Relaxed structures from a DFT study of these cases:
- an O vacancy with added NH near the interface of amorphous Al2O3 on amorphous InGaZnO4
- an O vacancy near the interface of amorphous Al2O3 on amorphous InGaZnO4

They can include metastable forms and reference structures, such as a clean host or a free molecule. Learned potentials proposed many of the starting structures, and made any amorphous part.

A periodic cell (Al52Ga20HIn20NO157Zn20), relaxed in HSE06:
271
Lattice="11 0 0 0 11 0 0 0 25.6374" pbc="T T T"
O 7.567 9.47 0.208
O 0.249 9.913 0.219
Ga 8.293 3.753 0.299
In 2.574 3.961 0.472
O 5.689 7.204 0.634
Zn 6.918 0.236 0.667
Zn 3.533 0.562 0.656
Ga 5.676 5.318 1.048
In 9.393 9.077 1.04
O 8.97 5.33 1.066
In 10.942 6.14 1.147
In 3.563 7.526 1.052
O 1.378 7.718 1.107
O 5.832 3.238 1.162
O 3.824 5.405 1.271
O 3.042 2.227 1.622
O 9.061 2.692 1.624
Zn 10.973 2.893 1.609
O 3.32 9.83 1.57
O 0.371 0.962 1.71
Zn 1.443 9.653 1.815
O 0.892 4.481 2.187
O 5.811 0.318 2.325
O 9.631 7.537 2.515
O 8.766 10.584 2.457
Ga 5.796 2.135 2.566
O 6.359 5.58 2.841
Zn 8.425 5.791 2.917
Ga 10.335 0.302 3.058
O 4.259 7.716 3.053
Ga 2.827 2.039 3.418
Zn 8.848 2.872 3.535
O 0.369 9.73 3.469
In 4.234 9.898 3.454
O 1.046 6.722 3.707
O 7.131 2.108 3.841
O 4.578 2.682 3.873
Zn 4.958 4.694 3.949
Ga 10.724 7.978 3.947
Ga 1.317 4.878 3.973
O 2.873 0.369 4.111
In 7.357 10.935 4.128
In 6.003 7.365 4.221
O 9.247 4.576 4.276
Zn 2.871 7.122 4.273
O 1.616 3.005 4.359
O 5.999 9.414 4.374
O 10.084 1.449 4.469
O 3.178 5.18 4.551
O 7.832 6.917 5.027
Zn 1.561 10.214 5.007
O 2.916 8.867 5.084
Ga 5.706 2.434 5.498
O 8.715 10.057 5.483
O 6.053 4.275 5.558
Zn 0.145 2.931 5.699
O 10.596 8.11 5.738
O 6.568 0.893 5.94
O 0.843 4.899 5.893
In 8.161 5.021 5.96
O 4.929 6.948 6.018
In 2.792 4.021 6.351
In 9.767 0.492 6.473
O 4.155 2.324 6.594
In 8.628 8.221 6.575
Zn 0.24 6.531 6.718
O 0.806 10.719 6.726
In 3.779 8.382 6.91
Zn 2.757 0.938 7.118
O 9.844 2.495 7.085
O 1.546 2.522 7.195
Zn 5.402 5.643 7.322
O 4.139 10.431 7.299
O 9.376 6.325 7.388
O 1.711 7.702 7.605
In 6.373 10.836 7.675
N 7.519 4.304 7.818
O 7.029 8.816 7.794
H 6.54 4.068 7.873
Ga 0.801 9.31 7.937
O 3.972 4.495 7.998
O 8.456 0.36 8.166
In 8.205 2.467 8.561
Ga 4.415 2.699 8.562
O 6.09 1.866 8.67
O 10.129 9.045 8.682
In 0.312 2.975 8.835
Zn 8.55 5.462 9.026
O 4.186 8.337 8.995
O 3.338 1.162 9.143
O 5.858 6.134 9.197
Ga 3.891 10.227 9.203
O 1.976 9.759 9.356
O 10.992 1.064 9.606
Zn 2.247 7.595 9.579
In 6.289 8.145 9.635
O 9.548 3.762 9.685
O 5.703 10.367 9.796
O 1.713 3.882 10.035
In 9.398 10.877 10.008
Zn 1.692 0.482 10.197
O 8.311 7.026 10.226
Ga 9.978 7.863 10.159
Ga 4.694 5.297 10.346
O 4.538 3.44 10.361
O 0.49 6.9 10.403
Zn 6.162 1.235 10.558
O 8.126 1.469 10.603
O 3.227 6.437 10.762
Ga 2.904 3.011 11.209
O 9.748 9.327 11.332
In 1.204 5.304 11.615
In 9.244 2.835 11.733
O 2.218 1.41 11.752
O 3.391 9.363 11.86
O 5.467 5.93 11.99
Zn 7.561 6.251 11.982
Ga 4.236 7.519 11.98
O 5.902 8.483 11.954
O 5.277 1.216 12.241
O 10.99 3.669 12.293
O 8.149 4.5 12.404
Zn 5.006 10.33 12.415
O 2.874 4.265 12.52
O 10.152 1.078 12.811
Ga 0.973 1.27 13.087
Ga 9.806 8.913 13.132
O 8.305 7.735 13.229
Zn 4.386 4.907 13.433
O 0.562 8.27 13.447
Ga 2.303 9.107 13.353
O 3.298 7.351 13.524
Ga 5.956 2.034 13.701
O 0.614 5.607 13.661
O 7.804 2.171 13.802
Ga 6.696 8.428 13.767
O 1.555 10.744 13.938
O 5.897 3.838 14.018
Al 0.087 3.992 14.075
Al 7.782 4.043 14.066
O 6.256 10.176 14.078
O 1.038 2.532 14.366
O 9.499 9.92 14.616
Al 0.668 6.973 14.672
In 9.322 1.052 14.801
O 9.467 3.809 14.857
O 7.492 5.564 15.047
O 3.13 9.221 15.126
O 5.762 7.596 15.227
Al 3.671 7.499 15.338
O 5.331 1.443 15.381
O 4.152 5.69 15.356
O 10.22 7.227 15.625
Al 1.968 10.43 15.677
Al 6.198 10.923 15.677
Al 5.853 5.672 15.829
O 2.002 6.768 15.759
O 3.096 3.401 15.862
Al 1.43 2.524 16.11
O 0.691 4.266 16.129
Al 2.478 5.046 16.105
Al 8.655 6.482 16.065
Al 9.848 8.962 16.079
O 7.835 0.307 16.229
O 2.261 0.995 16.331
Al 4.615 2.749 16.427
O 8.206 8.234 16.38
O 0.484 9.656 16.387
O 10.546 1.868 16.475
Al 9.842 3.569 16.673
O 5.768 4.087 16.782
O 5.547 9.742 16.799
Al 6.525 8.206 16.934
O 8.943 5.135 17.208
O 8.094 2.8 17.251
O 3.979 7.659 17.302
O 6.668 6.378 17.366
Al 7.3 4.312 17.627
O 2.74 10.155 17.706
Al 7.909 1.146 17.78
Al 4.205 9.306 17.849
O 4.308 1.924 17.94
O 2.539 5.213 17.875
O 1.552 2.576 18.077
Al 0.997 9.578 18.097
Al 2.645 1.049 18.159
Al 2.745 6.878 18.34
O 10.331 3.51 18.506
Al 10.896 1.787 18.641
Al 1.155 4.308 18.629
O 1.383 7.944 18.576
O 10.197 9.089 18.564
O 6.496 0.53 18.654
O 6.737 8.485 18.717
O 0.878 0.203 18.837
O 9.334 0.806 18.755
O 0.121 5.748 18.893
Al 7.209 6.775 19.147
Al 9.465 5.046 19.212
O 7.469 4.738 19.335
O 8.946 6.829 19.33
Al 10.698 7.434 19.278
Al 5.125 1.502 19.478
O 4.557 9.347 19.633
Al 9.486 10.297 19.653
Al 6.385 9.962 19.792
O 3.348 0.879 19.894
O 3.471 6.743 19.951
O 1.874 4.252 20.344
O 0.452 1.915 20.449
O 5.957 6.386 20.353
O 5.985 2.802 20.456
O 7.998 10.165 20.503
Al 0.97 0.202 20.721
Al 4.854 7.765 20.738
Al 6.155 4.623 20.785
O 2.059 9.759 20.85
O 5.577 0.35 20.885
O 9.77 4.708 20.943
Al 3.753 10.459 20.948
O 0.104 7.475 21.005
Al 2.951 5.478 21.055
O 10.441 10.373 21.084
Al 1.297 3.007 21.469
O 6.204 8.784 21.455
O 4.376 4.573 21.636
Al 6.598 1.664 21.812
Al 0.06 5.781 21.806
Al 1.658 8.174 21.767
O 3.617 8.263 21.996
O 1.829 6.29 22.149
Al 7.591 9.623 22.131
O 8.257 2.349 22.242
O 7.183 4.857 22.3
Al 8.867 4.202 22.386
O 0.992 0.467 22.533
O 2.685 2.457 22.495
O 0.443 3.986 22.632
O 3.861 10.94 22.753
Al 4.141 3.361 22.905
Al 10.601 10.242 22.867
O 6.996 0.112 23.005
O 9.055 9.078 22.985
O 5.603 2.388 23.122
O 9.788 5.94 23.084
Al 2.46 0.856 23.298
O 0.756 8.857 23.268
O 5.032 6.468 23.595
Al 4.144 7.931 23.623
Al 6.574 5.767 23.7
Al 5.35 10.851 23.722
Al 9.279 7.464 23.751
Al 8.688 1.726 23.858
O 9.981 0.535 24.169
O 9.303 3.547 24.191
O 7.58 7.168 24.179
O 5.359 9.145 24.233
Al 0.088 3.936 24.319
O 4.057 3.481 24.669
O 2.824 8.06 24.753
O 2.127 0.541 24.954
Al 5.708 2.65 25.014
Al 1.032 8.399 25.001
O 6.684 4.621 25.092
O 5.19 0.819 25.216
O 7.498 1.968 25.173
O 0.99 5.131 25.217
O 10.259 7.663 25.219
Al 6.549 8.224 25.173
O 0.555 2.573 25.325
Al 0.419 0.746 25.48

A periodic cell (Al52Ga20HIn20NO157Zn20), relaxed in HSE06:
271
Lattice="11 0 0 0 11 0 0 0 25.6374" pbc="T T T"
O 7.575 9.477 0.244
O 0.246 9.915 0.233
Ga 8.27 3.749 0.298
In 2.578 3.962 0.481
Zn 6.84 0.229 0.6
O 5.689 7.195 0.62
Zn 3.593 0.536 0.671
O 8.969 5.329 1.046
Ga 5.68 5.319 1.069
In 10.942 6.136 1.125
In 3.568 7.535 1.071
O 1.376 7.708 1.103
In 9.399 9.082 1.103
O 5.87 3.248 1.172
O 3.827 5.41 1.295
O 3.335 9.769 1.543
O 3.058 2.225 1.597
O 9.026 2.698 1.629
Zn 10.939 2.881 1.617
O 0.379 0.963 1.716
Zn 1.468 9.652 1.809
O 5.594 0.34 2.125
O 0.87 4.47 2.183
Ga 5.793 2.091 2.548
O 9.679 7.5 2.538
O 8.834 10.502 2.622
O 6.387 5.597 2.866
Zn 8.448 5.742 2.902
Ga 10.403 0.309 3.111
O 4.357 7.742 3.072
Ga 2.871 2.003 3.389
In 4.363 9.919 3.391
Zn 8.793 2.839 3.546
O 0.439 9.72 3.479
O 1.152 6.716 3.712
O 7.104 1.959 3.844
O 4.609 2.671 3.87
Ga 1.359 4.856 3.943
Ga 10.814 7.952 3.937
Zn 5.006 4.684 3.971
O 2.942 0.323 4.062
In 6.104 7.416 4.248
O 1.671 2.96 4.343
O 9.14 4.551 4.307
Zn 2.979 7.112 4.309
O 6.165 9.483 4.308
O 10.054 1.505 4.431
In 7.619 10.939 4.418
O 3.211 5.151 4.551
Zn 1.661 10.15 4.984
O 7.899 6.99 5.139
O 3.048 8.847 5.146
Ga 5.718 2.35 5.503
Zn 0.047 2.792 5.623
O 6.091 4.191 5.585
O 10.732 8.098 5.73
O 0.79 4.793 5.809
O 8.912 10.16 5.852
In 8.169 5.082 6.03
O 5.018 6.878 6.005
O 6.67 0.912 6.097
In 2.721 3.865 6.242
O 4.12 2.207 6.536
Zn 0.363 6.466 6.63
In 8.784 8.234 6.703
O 0.992 10.648 6.758
In 3.927 8.312 6.955
In 9.951 0.382 7.136
Zn 2.755 0.813 7.099
O 1.463 2.413 7.133
O 9.76 2.467 7.16
Zn 5.352 5.37 7.165
O 9.542 6.301 7.371
O 4.246 10.354 7.389
O 1.853 7.557 7.58
O 7.052 8.797 7.841
Ga 0.911 9.138 7.835
In 6.409 10.821 7.826
O 3.847 4.397 7.92
N 7.546 4.445 7.938
Ga 4.335 2.652 8.492
H 6.788 4.861 8.492
O 10.193 8.933 8.473
O 8.384 0.37 8.562
In 8.066 2.541 8.581
O 6.006 1.862 8.669
In 0.306 2.962 8.779
Zn 8.881 5.473 9.019
O 3.269 1.123 9.097
O 5.744 6.019 9.136
O 4.241 8.276 9.076
O 10.909 0.93 9.332
O 1.985 9.653 9.337
Ga 3.892 10.16 9.274
Zn 2.232 7.528 9.577
In 6.317 8.006 9.598
O 9.616 3.769 9.714
Zn 1.612 0.427 10.038
O 1.661 3.868 10.029
O 5.626 10.414 9.985
Ga 9.972 7.961 10.069
O 8.319 7.043 10.18
O 4.473 3.379 10.335
Ga 4.618 5.239 10.338
O 0.426 6.903 10.381
In 9.338 0.231 10.53
Zn 5.985 1.426 10.584
O 7.933 1.785 10.725
O 3.152 6.371 10.791
Ga 2.839 2.966 11.184
O 9.733 9.358 11.3
O 2.091 1.361 11.621
In 1.19 5.308 11.609
In 9.186 3.077 11.73
O 3.412 9.323 11.816
O 5.411 5.885 11.958
Zn 7.516 6.361 11.964
Ga 4.222 7.486 11.967
O 5.928 8.397 11.976
Zn 5.1 10.302 12.209
O 5.187 1.229 12.296
O 10.995 3.656 12.333
O 10.088 1.009 12.496
O 2.833 4.184 12.535
O 8.122 4.652 12.476
Ga 0.892 1.231 12.981
Ga 9.812 8.905 13.102
O 8.304 7.772 13.246
Ga 2.317 9.115 13.309
Zn 4.357 4.856 13.421
O 0.559 8.275 13.416
O 3.276 7.352 13.512
O 0.593 5.615 13.641
Ga 5.957 2.016 13.714
O 7.821 2.198 13.798
Ga 6.683 8.449 13.793
O 1.516 10.74 13.874
O 5.888 3.824 14.019
Al 0.076 4.001 14.12
Al 7.742 4.087 14.098
O 6.282 10.204 14.06
O 0.834 2.392 14.356
Al 0.655 6.986 14.646
O 9.522 9.981 14.563
In 9.301 1.085 14.801
O 9.426 3.84 14.869
O 7.449 5.595 15.072
O 3.091 9.231 15.102
O 5.732 7.613 15.236
O 4.125 5.691 15.335
Al 3.638 7.508 15.324
O 5.341 1.455 15.401
O 10.199 7.257 15.591
Al 1.922 10.44 15.623
O 1.976 6.768 15.744
Al 6.191 10.925 15.671
O 3.063 3.383 15.801
Al 5.814 5.71 15.848
O 0.684 4.254 16.013
Al 9.825 8.996 16.035
Al 1.388 2.505 16.079
Al 2.458 5.04 16.07
Al 8.642 6.505 16.056
O 7.832 0.314 16.228
O 2.225 0.988 16.306
Al 4.591 2.764 16.415
O 8.186 8.265 16.35
O 0.453 9.68 16.371
O 10.489 1.878 16.489
Al 9.777 3.572 16.682
O 5.728 4.117 16.788
O 5.525 9.751 16.791
Al 6.512 8.227 16.939
O 8.053 2.826 17.249
O 8.924 5.16 17.203
O 3.95 7.665 17.284
O 6.648 6.402 17.378
Al 7.266 4.348 17.631
O 2.72 10.167 17.705
Al 7.886 1.164 17.78
O 2.502 5.207 17.842
Al 4.179 9.312 17.84
O 4.272 1.945 17.927
O 1.521 2.591 18.042
Al 2.618 1.053 18.142
Al 0.977 9.594 18.084
Al 2.717 6.876 18.32
O 10.315 3.531 18.492
O 1.362 7.952 18.546
O 6.468 0.547 18.636
Al 10.873 1.802 18.641
O 10.19 9.111 18.572
Al 1.146 4.31 18.652
O 6.732 8.509 18.713
O 0.857 0.222 18.824
O 9.309 0.832 18.763
O 0.115 5.758 18.895
Al 9.451 5.068 19.214
Al 7.2 6.801 19.156
O 7.461 4.764 19.336
O 8.939 6.851 19.323
Al 10.692 7.453 19.275
Al 5.101 1.524 19.465
O 4.54 9.356 19.623
Al 9.474 10.318 19.656
Al 6.365 9.982 19.789
O 3.321 0.896 19.88
O 3.451 6.747 19.929
O 1.875 4.25 20.342
O 5.941 6.406 20.35
O 0.448 1.935 20.438
O 5.978 2.821 20.432
O 7.982 10.18 20.493
Al 0.962 0.217 20.717
Al 4.834 7.777 20.735
Al 6.141 4.64 20.788
O 2.042 9.765 20.835
O 5.557 0.373 20.868
O 9.763 4.725 20.94
Al 3.731 10.476 20.928
Al 2.941 5.492 21.049
O 0.098 7.49 21
O 10.428 10.401 21.087
O 6.186 8.806 21.445
Al 1.295 3.01 21.479
O 4.365 4.588 21.622
Al 6.591 1.687 21.799
Al 0.047 5.797 21.81
Al 1.648 8.187 21.77
O 3.6 8.259 21.994
O 1.816 6.295 22.142
Al 7.585 9.631 22.12
O 8.257 2.36 22.23
O 7.182 4.876 22.293
Al 8.862 4.213 22.386
O 0.996 0.486 22.526
O 2.685 2.471 22.505
O 0.43 3.991 22.63
O 3.844 10.938 22.726
Al 4.136 3.39 22.906
Al 10.596 10.259 22.871
O 6.982 0.122 22.978
O 9.046 9.089 22.977
O 5.611 2.441 23.095
O 9.779 5.959 23.083
Al 2.462 0.864 23.308
O 0.749 8.871 23.27
O 5.027 6.468 23.567
Al 4.138 7.929 23.625
Al 6.571 5.778 23.7
Al 5.337 10.842 23.678
Al 8.694 1.738 23.849
Al 9.273 7.481 23.76
O 9.982 0.541 24.162
O 9.299 3.554 24.185
O 7.574 7.181 24.18
O 5.364 9.147 24.23
Al 0.086 3.926 24.321
O 4.061 3.51 24.669
O 2.819 8.053 24.75
O 2.143 0.537 24.965
Al 5.712 2.676 24.994
Al 1.03 8.405 25.007
O 5.172 0.848 25.128
O 6.676 4.623 25.081
O 7.491 1.968 25.153
O 0.996 5.122 25.21
O 10.249 7.678 25.229
Al 6.556 8.236 25.186
O 0.542 2.566 25.328
Al 0.434 0.743 25.493

A periodic cell (Al52Ga20HIn20NO157Zn20, charge +3, net moment 1 μB), relaxed in HSE06:
271
Lattice="11 0 0 0 11 0 0 0 25.6374" pbc="T T T"
O 7.487 9.451 0.224
O 0.249 9.835 0.158
Ga 8.319 3.677 0.294
In 2.517 3.847 0.471
Zn 6.898 0.256 0.688
Zn 3.509 0.578 0.686
O 5.666 7.111 0.665
In 9.355 9.033 0.913
Ga 5.744 5.217 1.03
In 3.538 7.387 1.019
O 8.962 5.264 1.089
O 1.385 7.657 1.112
O 5.841 3.166 1.207
In 10.946 6.077 1.181
O 3.851 5.229 1.399
Zn 10.995 2.808 1.529
O 0.364 0.874 1.608
O 9.083 2.594 1.606
O 3.321 9.846 1.617
O 2.897 2.152 1.721
Zn 1.439 9.602 1.738
O 0.925 4.357 2.194
O 5.893 0.416 2.439
O 9.609 7.578 2.432
O 8.758 10.463 2.446
Ga 5.781 2.243 2.756
Ga 10.341 0.202 2.929
O 6.307 5.401 2.869
Zn 8.451 5.835 2.895
O 4.149 7.514 3.032
Zn 4.292 4.749 3.32
In 4.249 9.698 3.413
Ga 2.765 2.146 3.537
Zn 9.087 2.827 3.512
O 0.471 9.746 3.484
O 0.85 6.644 3.623
O 7.277 2.233 3.93
O 4.464 2.87 3.871
Ga 10.692 8.028 3.856
O 9.735 4.579 4.043
Ga 0.876 4.789 4.044
In 7.274 10.808 3.986
Zn 2.64 7.068 4.16
In 5.975 7.076 4.155
O 6.055 9.137 4.166
O 10.12 1.299 4.338
O 3.165 0.47 4.381
O 1.503 2.962 4.62
O 2.941 5.199 4.612
H 6.959 2.59 4.819
O 7.971 6.722 4.791
O 2.864 8.828 4.964
Zn 1.613 10.287 5.079
O 8.405 10.155 5.641
O 6.08 0.6 5.673
O 10.524 8.211 5.661
Ga 4.301 0.877 5.869
In 8.841 4.95 5.872
O 6.358 3.396 6.035
O 0.65 5.045 5.974
O 5.039 6.814 6.018
Zn 0.172 3.084 6.169
In 9.766 0.581 6.269
In 8.542 8.114 6.316
In 2.701 4.125 6.43
O 9.347 2.713 6.523
N 7 4.318 6.711
In 3.814 8.266 6.74
O 3.571 2.196 6.848
Zn 0.279 6.742 6.779
O 0.779 10.896 6.772
O 4.076 10.371 6.981
Zn 5.623 5.568 7.38
O 9.327 6.359 7.381
In 6.784 10.693 7.385
O 1.726 7.85 7.563
O 7.138 8.662 7.692
O 1.218 3.115 7.778
O 4.062 4.54 7.942
O 8.616 0.553 8.04
Ga 0.882 9.469 8
Zn 1.783 1.32 8.196
In 8.088 2.646 8.268
Ga 4.436 2.768 8.534
O 6.147 2.067 8.596
O 4.297 8.395 8.783
O 10.254 9.226 8.796
Ga 4.054 10.345 8.835
Zn 8.44 5.768 9.08
O 6.25 6.059 9.25
O 3.489 1.149 9.281
O 9.188 4.006 9.34
O 2.154 9.902 9.308
O 5.883 10.467 9.353
Zn 2.464 7.766 9.528
O 0.241 1.269 9.555
In 6.356 8.235 9.56
In 0.142 3.364 9.727
In 9.648 0.05 9.923
O 1.797 4.341 10.303
Ga 10.153 8.073 10.3
Zn 6.234 1.171 10.385
O 4.538 3.527 10.39
Ga 4.952 5.329 10.392
O 8.509 7.216 10.353
O 8.203 1.457 10.5
O 0.753 7.225 10.49
O 3.513 6.583 10.699
Zn 2.504 0.105 10.866
Ga 2.927 3.262 11.328
O 9.927 9.557 11.414
O 5.894 8.633 11.569
O 2.156 1.682 11.802
In 1.628 5.841 11.799
O 3.368 9.704 11.939
In 8.909 2.614 12.011
O 10.746 3.543 11.974
Ga 4.504 7.535 12.005
O 5.641 5.976 12.064
Zn 7.731 6.382 12.086
O 5.477 1.145 12.166
O 8.139 4.541 12.471
Zn 5.249 10.261 12.503
O 2.958 4.468 12.69
O 10.127 1.038 12.97
Ga 0.941 1.368 13.15
Ga 9.908 9.093 13.188
O 8.404 7.866 13.26
O 3.361 7.448 13.408
Ga 2.325 9.172 13.383
Zn 4.54 4.983 13.521
O 0.429 5.665 13.545
O 0.598 8.3 13.513
Ga 5.96 2.016 13.68
Al 10.887 4.018 13.704
O 7.821 2.181 13.852
O 1.544 10.826 13.94
O 5.927 3.802 14.052
Al 7.757 4.123 14.14
O 6.349 10.134 14.192
O 0.989 2.779 14.295
Ga 7.199 8.53 14.438
Al 0.549 6.963 14.711
O 9.482 3.917 14.828
O 9.456 9.888 14.764
In 9.309 1.012 14.939
O 7.456 5.65 15.075
O 3.139 9.257 15.114
Al 3.683 7.544 15.325
O 5.739 7.638 15.347
O 5.305 1.459 15.352
O 4.178 5.751 15.37
O 1.999 6.751 15.624
Al 1.993 10.491 15.677
O 3.092 3.448 15.837
O 10.177 7.242 15.786
Al 6.155 10.965 15.758
Al 5.847 5.747 15.932
Al 1.401 2.595 16.073
Al 2.5 5.084 16.12
Al 8.6 6.476 16.186
O 8.056 8.292 16.247
O 7.801 0.298 16.295
O 2.267 1.075 16.276
Al 9.876 8.991 16.3
O 10.564 1.909 16.392
Al 4.609 2.792 16.411
O 0.722 4.303 16.433
O 0.538 9.686 16.361
Al 9.89 3.6 16.671
O 5.766 4.13 16.801
O 5.512 9.786 16.875
Al 6.416 8.216 17.056
O 8.076 2.773 17.222
O 8.914 5.093 17.232
O 3.959 7.71 17.324
O 6.72 6.413 17.42
Al 7.295 4.254 17.68
O 2.733 10.232 17.669
Al 7.895 1.155 17.835
O 4.33 1.954 17.919
O 2.613 5.266 17.875
Al 4.162 9.356 17.902
Al 2.67 1.108 18.133
O 1.54 2.542 18.111
Al 1.028 9.613 18.064
Al 2.755 6.909 18.387
O 10.097 9.076 18.351
O 10.291 3.472 18.525
Al 1.149 4.327 18.479
O 1.368 7.978 18.555
O 6.484 0.539 18.685
Al 10.908 1.795 18.743
O 9.342 0.805 18.756
O 0.113 5.743 18.826
O 6.759 8.489 18.777
O 0.827 0.166 18.868
Al 9.478 5.02 19.213
Al 7.22 6.76 19.215
Al 10.704 7.408 19.232
O 8.958 6.826 19.301
O 7.457 4.736 19.365
Al 5.118 1.517 19.486
Al 9.483 10.272 19.612
O 4.554 9.351 19.657
Al 6.382 9.975 19.835
O 3.364 0.883 19.863
O 3.465 6.762 19.981
O 1.856 4.258 20.288
O 5.948 6.383 20.393
O 0.448 1.87 20.506
O 5.97 2.803 20.47
O 8.012 10.168 20.512
Al 0.965 0.148 20.738
Al 6.131 4.611 20.817
Al 4.851 7.767 20.772
O 2.094 9.742 20.845
O 5.57 0.356 20.904
O 9.77 4.693 20.932
Al 2.936 5.454 21.041
O 0.121 7.448 20.952
O 10.459 10.258 21.04
Al 3.765 10.484 20.955
Al 1.315 3.022 21.435
O 6.202 8.793 21.475
O 4.355 4.558 21.659
Al 1.676 8.139 21.747
Al 6.578 1.662 21.831
Al 0.064 5.757 21.787
O 3.615 8.226 22.023
O 1.823 6.267 22.144
Al 7.598 9.619 22.144
O 8.245 2.328 22.238
O 7.182 4.833 22.312
Al 8.868 4.176 22.377
O 2.672 2.428 22.491
O 0.98 0.379 22.552
O 0.458 3.984 22.611
Al 10.598 10.157 22.845
O 3.869 10.925 22.76
Al 4.119 3.341 22.931
O 6.993 0.094 23.035
O 9.049 9.03 22.99
O 9.779 5.895 23.066
O 5.589 2.377 23.151
O 0.754 8.777 23.244
Al 2.452 0.821 23.289
Al 4.134 7.879 23.634
Al 6.579 5.722 23.717
O 5.034 6.423 23.657
Al 9.264 7.405 23.74
Al 8.671 1.671 23.84
Al 5.341 10.808 23.752
O 9.965 0.478 24.151
O 9.314 3.503 24.191
O 7.575 7.123 24.22
Al 0.092 3.916 24.291
O 5.322 9.1 24.263
O 4.038 3.439 24.711
O 2.813 7.968 24.765
O 2.148 0.492 24.951
Al 5.707 2.605 25.039
Al 1.018 8.306 24.969
O 6.689 4.551 25.097
O 7.499 1.932 25.176
O 0.987 5.093 25.238
O 10.262 7.579 25.198
Al 6.506 8.168 25.192
O 5.181 0.782 25.257
O 0.597 2.531 25.262
Al 0.419 0.682 25.398
